Relaxed crystal structures

Rb2MgSnTe4 (I-42m), relaxed in r2SCAN:
{"group": "I-42m", "cell": {"a": 8.971, "c": 7.383}, "sites": [["Rb", "4c", 0, 0.5, 0], ["Mg", "2a", 0, 0, 0], ["Sn", "2b", 0, 0, 0.5], ["Te", "8i", 0.1676, 0.1676, 0.2573]]}
